Relaxed crystal structures

CuNb2O6 (P21/c), relaxed in r2SCAN+U:
{"group": "P2_1/c", "cell": {"a": 5.002, "b": 14.231, "c": 5.787, "beta": 92.07}, "sites": [["Cu", "4e", 0.2494, 0.002, 0.1551], ["Nb", "4e", 0.237, 0.6587, 0.2058], ["Nb", "4e", 0.2699, 0.1622, 0.6546], ["O", "4e", 0.0518, 0.5987, 0.9287], ["O", "4e", 0.073, 0.5776, 0.4036], ["O", "4e", 0.0975, 0.2459, 0.3483], ["O", "4e", 0.4015, 0.745, 0.9093], ["O", "4e", 0.4424, 0.0791, 0.8429], ["O", "4e", 0.4372, 0.097, 0.3603]]}

CuRhO2 (R-3m), relaxed in r2SCANh:
{"group": "R-3m", "cell": {"a": 3.076, "c": 16.994}, "sites": [["Cu", "3a", 0, 0, 0], ["Rh", "3b", 0, 0, 0.5], ["O", "6c", 0, 0, 0.1075]]}
